Relaxed surfaces of MgNb2N4 (Fd-3m)

Miller indices refer to the conventional cell with roughly a = 8.9 Å. A slab's termination, or an adsorbate's site, needn't be the most stable one. Unless it was free, the lattice is the bulk crystal's, which may come from another functional.

A (100) slab (12 Mg, 48 N and 24 Nb atoms), relaxed in r2SCAN with the first 30 atoms held:
84
Lattice="6.2208 0 0 0 12.4416 0 0 0 27.9763" pbc="T T F"
Mg 3.11 4.666 11.789
Mg 3.11 10.886 11.789
N 1.401 1.555 12.779
N 4.82 1.555 12.779
N 1.401 7.776 12.779
N 4.82 7.776 12.779
Nb 0 0 12.888
Nb 0 3.11 12.888
Nb 0 6.221 12.888
Nb 0 9.331 12.888
N 1.401 4.666 12.998
N 4.82 4.666 12.998
N 1.401 10.886 12.998
N 4.82 10.886 12.998
Mg 3.11 1.555 13.988
Mg 3.11 7.776 13.988
N 0 3.265 14.979
N 0 6.066 14.979
N 0 9.486 14.979
N 0 12.287 14.979
Nb 1.555 4.666 15.088
Nb 4.666 4.666 15.088
Nb 1.555 10.886 15.088
Nb 4.666 10.886 15.088
N 3.11 3.265 15.197
N 3.11 6.066 15.197
N 3.11 9.486 15.197
N 3.11 12.287 15.197
Mg 0 1.555 16.188
Mg 0 7.776 16.188
N 1.797 4.679 8.394
N 4.424 4.679 8.394
N 1.676 10.953 8.38
N 4.545 10.953 8.38
N 1.706 1.51 8.642
N 4.515 1.51 8.642
Nb 3.11 3.137 8.63
Nb 3.11 6.051 8.585
N 1.684 7.964 8.64
N 4.536 7.964 8.64
Mg 0 9.505 8.637
Mg 0 12.411 8.578
Nb 3.11 9.375 8.704
Nb 3.11 12.307 8.679
Mg 0 4.653 9.421
N 3.11 3.015 10.534
N 3.11 6.318 10.523
N 3.11 0.132 10.618
Nb 1.501 7.745 10.649
Nb 4.72 7.745 10.649
N 3.11 9.19 10.625
Nb 1.499 1.567 10.657
Nb 4.722 1.567 10.657
N 0 0.214 10.753
N 0 2.988 10.787
N 0 6.336 10.775
N 0 9.117 10.777
N 1.689 4.63 17.214
N 4.531 4.63 17.214
N 1.704 10.843 17.201
N 4.517 10.843 17.201
Nb 3.11 0.063 17.278
Nb 3.11 9.442 17.29
N 1.664 1.487 17.394
N 4.557 1.487 17.394
Nb 3.11 3.265 17.396
Nb 3.11 6.237 17.393
N 1.667 7.753 17.398
N 4.554 7.753 17.398
Mg 0 10.91 18.49
Mg 0 4.689 18.562
Nb 1.449 1.59 19.328
Nb 4.772 1.59 19.328
N 3.11 2.865 19.337
N 3.11 6.438 19.295
Nb 1.447 7.762 19.333
Nb 4.774 7.762 19.333
N 3.11 0.169 19.351
N 3.11 9.133 19.434
N 0 2.883 19.542
N 0 0.211 19.641
N 0 6.47 19.623
N 0 9.137 19.55
Mg 3.11 10.89 20.165

A (111) slab (12 Mg, 48 N and 24 Nb atoms), relaxed in r2SCAN with the first 34 atoms held:
84
Lattice="6.2208 0 0 0 10.7747 0 0 0 30.0177" pbc="T T F"
Mg 1.555 4.489 11.834
Mg 4.666 9.877 11.834
Nb 1.555 0.898 12.469
Nb 4.666 6.285 12.469
Mg 4.666 2.694 13.104
Mg 1.555 8.081 13.104
N 0.155 1.707 13.802
N 2.956 1.707 13.802
N 4.666 4.668 13.802
N 3.265 7.094 13.802
N 6.066 7.094 13.802
N 1.555 10.055 13.802
N 1.555 4.489 13.928
N 4.666 9.877 13.928
Nb 0 0 15.009
Nb 3.11 0 15.009
Nb 1.555 2.694 15.009
Nb 0 5.387 15.009
Nb 3.11 5.387 15.009
Nb 4.666 8.081 15.009
N 1.555 0.898 16.089
N 4.666 6.285 16.089
N 4.666 0.719 16.216
N 0.155 3.681 16.216
N 2.956 3.681 16.216
N 1.555 6.107 16.216
N 3.265 9.068 16.216
N 6.066 9.068 16.216
Mg 4.666 2.694 16.914
Mg 1.555 8.081 16.914
Nb 1.555 4.489 17.548
Nb 4.666 9.877 17.548
Mg 1.555 0.898 18.183
Mg 4.666 6.285 18.183
Nb 4.666 2.714 7.529
N 3.283 3.487 8.438
N 6.048 3.487 8.438
Mg 4.666 9.857 8.383
N 4.666 1.084 8.473
Mg 1.555 4.433 8.672
N 0.098 8.907 8.771
N 3.013 8.907 8.771
N 1.555 0.931 8.867
N 4.666 6.246 8.906
N 1.555 6.357 8.906
Nb 1.555 9.741 9.711
Nb 0.017 7.211 9.767
Nb 3.093 7.211 9.767
Nb 0.053 1.679 9.961
Nb 3.057 1.679 9.961
Nb 4.666 4.576 10.046
N 4.666 2.654 10.89
N 1.555 2.578 11.014
N 1.555 8.15 10.979
N 0.101 0.17 11.144
N 3.009 0.17 11.144
N 3.281 5.352 11.144
N 6.051 5.352 11.144
N 4.666 7.855 11.231
N 4.666 8.307 18.787
N 3.281 0.036 18.873
N 6.051 0.036 18.873
N 0.101 5.217 18.874
N 3.009 5.217 18.874
N 1.555 2.81 19.004
N 1.555 8.012 19.039
N 4.666 2.734 19.127
Nb 4.666 0.811 19.972
Nb 0.053 3.709 20.056
Nb 3.057 3.709 20.056
Nb 1.555 6.421 20.307
Nb 0.017 8.951 20.251
Nb 3.093 8.951 20.251
N 1.555 9.805 21.112
N 4.666 9.916 21.112
N 1.555 4.456 21.151
N 0.098 7.255 21.246
N 3.013 7.255 21.246
Mg 1.555 0.955 21.346
N 4.666 4.304 21.545
N 3.283 1.9 21.579
N 6.048 1.9 21.579
Mg 4.666 6.305 21.634
Nb 4.666 2.673 22.489

A (100) slab (6 Mg, 24 N and 12 Nb atoms), relaxed in r2SCAN with the first 14 atoms held:
42
Lattice="6.2208 0 0 0 6.2208 0 0 0 26.9859" pbc="T T F"
Mg 1.555 3.11 11.789
N 4.666 1.401 12.779
N 4.666 4.82 12.779
Nb 0 0 12.888
Nb 3.11 0 12.888
N 1.555 1.401 12.998
N 1.555 4.82 12.998
Mg 4.666 3.11 13.988
N 0.155 0 14.979
N 2.956 0 14.979
Nb 1.555 1.555 15.088
Nb 1.555 4.666 15.088
N 0.155 3.11 15.197
N 2.956 3.11 15.197
Mg 4.666 0 7.88
N 1.555 1.765 8.363
N 1.555 4.456 8.363
N 4.666 1.788 8.521
N 4.666 4.433 8.521
Nb 0.104 3.11 8.657
Nb 3.007 3.11 8.657
Mg 1.555 0 9.471
N 3.239 3.11 10.575
N 6.092 3.11 10.575
N 3.294 0 10.701
N 6.037 0 10.701
Nb 4.666 1.507 10.743
Nb 4.666 4.714 10.743
Mg 4.666 0 16.202
N 1.555 1.671 17.148
N 1.555 4.55 17.148
N 4.666 1.678 17.392
Nb 0.048 3.11 17.43
Nb 3.062 3.11 17.43
N 4.666 4.543 17.392
Mg 1.555 0 18.528
Nb 4.666 1.446 19.349
N 3.302 3.11 19.313
N 6.029 3.11 19.313
Nb 4.666 4.775 19.349
N 3.343 0 19.537
N 5.988 0 19.537

A (310) slab (16 Mg, 64 N and 32 Nb atoms), relaxed in r2SCAN with the first 42 atoms held:
112
Lattice="8.7975 0 0 0 13.9101 0 0 0 25.42" pbc="T T F"
N 4.289 2.017 10.798
N 0.109 8.972 10.798
Nb 2.199 2.087 10.937
Mg 3.299 5.564 10.937
Nb 2.199 9.042 10.937
Mg 1.1 12.519 10.937
N 0.109 2.156 11.075
N 4.289 9.111 11.075
Nb 0 4.173 11.632
N 6.707 4.311 11.563
Nb 4.399 11.128 11.632
N 6.489 11.266 11.563
N 2.09 4.035 11.701
N 2.309 10.99 11.701
N 8.688 6.19 12.189
N 4.508 13.145 12.189
Mg 5.498 2.782 12.328
Nb 6.598 6.26 12.328
Mg 7.698 9.737 12.328
Nb 6.598 13.215 12.328
N 4.508 6.329 12.466
N 8.688 13.284 12.466
Nb 0 1.391 13.023
N 2.09 1.529 12.954
Nb 4.399 8.346 13.023
N 2.309 8.484 12.954
N 6.707 1.253 13.092
N 6.489 8.208 13.092
N 0.109 3.408 13.58
N 4.289 10.363 13.58
Mg 3.299 0 13.719
Nb 2.199 3.478 13.719
Mg 1.1 6.955 13.719
Nb 2.199 10.433 13.719
N 4.289 3.547 13.857
N 0.109 10.502 13.857
N 6.489 5.702 14.345
N 6.707 12.657 14.345
Nb 4.399 5.564 14.414
Nb 0 12.519 14.414
N 2.309 5.426 14.483
N 2.09 12.381 14.483
N 2.439 5.819 7.349
N 1.96 12.774 7.349
N 6.345 5.516 7.475
N 6.851 12.471 7.475
Nb 4.43 5.924 7.622
Nb 8.766 12.879 7.622
N 0.186 0.734 8.123
N 4.213 7.689 8.123
Nb 2.266 0.58 8.295
N 4.282 0.831 8.328
Mg 1.417 4.369 8.336
Nb 2.133 7.535 8.295
N 0.117 7.786 8.328
Mg 2.982 11.324 8.336
N 6.432 2.906 8.844
N 6.765 9.861 8.844
N 2.34 2.669 8.939
N 2.059 9.624 8.939
Nb 4.5 2.658 9.029
Nb 8.696 9.613 9.029
Nb 6.614 4.781 9.16
Nb 6.583 11.736 9.16
N 4.501 4.869 9.319
N 8.696 11.824 9.319
Mg 7.673 1.444 9.508
Mg 5.523 8.399 9.508
N 8.752 4.952 9.65
N 4.445 11.907 9.65
N 2.275 0.13 10.157
Nb 8.636 6.858 10.18
N 2.123 7.085 10.157
Nb 4.561 13.813 10.18
N 6.724 6.898 10.353
N 6.472 13.853 10.353
N 8.667 0.612 15.043
Nb 6.588 0.682 15.008
N 4.529 7.567 15.043
Nb 6.608 7.637 15.008
N 4.454 0.798 15.246
Mg 7.712 4.192 15.154
N 8.742 7.753 15.246
Mg 5.484 11.147 15.154
N 2.339 2.972 15.802
N 2.06 9.927 15.802
N 6.589 2.626 15.935
N 6.607 9.581 15.935
Nb 4.338 2.952 16.021
Nb 0.061 9.907 16.021
N 4.326 4.854 16.414
Nb 2.01 5.012 16.387
N 0.073 11.809 16.414
Nb 2.388 11.967 16.387
N 0.139 5.045 16.595
N 4.26 12 16.595
Mg 1.185 1.563 16.653
Mg 3.214 8.518 16.653
Nb 4.28 0.129 17.01
Nb 0.119 7.084 17.01
N 6.426 0.057 17.091
N 6.77 7.012 17.091
N 2.138 6.777 17.199
N 2.261 13.732 17.199
Mg 4.775 6.519 17.456
Mg 8.422 13.474 17.456
Nb 6.75 1.887 17.71
Nb 6.447 8.842 17.71
N 4.591 1.991 17.772
N 8.605 8.946 17.772
N 8.527 1.526 18.098
N 4.67 8.481 18.098

A (311) slab (8 Mg, 32 N and 16 Nb atoms), relaxed in r2SCAN with the first 22 atoms held:
56
Lattice="6.2208 0 0 -3.1104 10.316 0 0 0 25.3902" pbc="T T F"
Nb 0 2.813 10.805
Nb 3.11 2.813 10.805
Nb 1.555 7.971 10.805
Mg -1.555 6.096 11.136
N 1.555 4.127 11.303
N 4.666 4.034 11.501
N 0.155 9.332 11.567
N 2.956 9.332 11.567
Nb 4.666 0.469 12.131
N -0.155 1.922 12.695
N 3.265 1.922 12.695
N 1.555 7.22 12.761
N -1.555 7.127 12.959
Mg 1.555 5.158 13.126
Nb 4.666 3.282 13.457
Nb 0 8.44 13.457
Nb 3.11 8.44 13.457
Mg 1.555 1.407 13.789
N 1.555 9.754 13.955
N -0.155 4.642 14.219
N 3.265 4.642 14.219
N -1.555 9.661 14.153
N 2.952 1.163 7.292
N -1.538 6.353 7.466
N 1.592 6.191 7.687
Mg 4.683 4.408 8.007
Nb 1.828 2.216 8.194
Nb -0.141 7.454 8.247
Nb 3.17 7.413 8.305
Mg 4.134 0.309 8.665
N -1.518 8.72 8.711
N 0.174 3.621 8.766
N 1.602 8.703 8.847
N 2.996 3.658 8.853
Nb 1.454 5.112 9.251
N 1.646 1.52 10.028
N 0.121 6.574 10.007
N 2.981 6.571 10.016
N 4.703 1.493 10.282
Mg -1.592 9.789 10.469
Nb -1.381 6.045 14.873
N 4.444 2.507 15.344
N 3.275 7.599 15.336
N -0.122 7.586 15.366
N 1.42 2.369 15.695
Mg 4.466 0.475 15.884
Nb 3.056 3.901 15.952
Nb -1.545 9.023 16.007
Mg 1.61 6.87 16.174
Nb 0.015 3.754 16.505
N 4.529 5.046 16.568
N 1.51 4.953 16.723
N -3.066 10.186 16.692
N -0.386 10.264 16.968
Nb 1.189 1.234 17.274
N 0.088 2.661 18.016
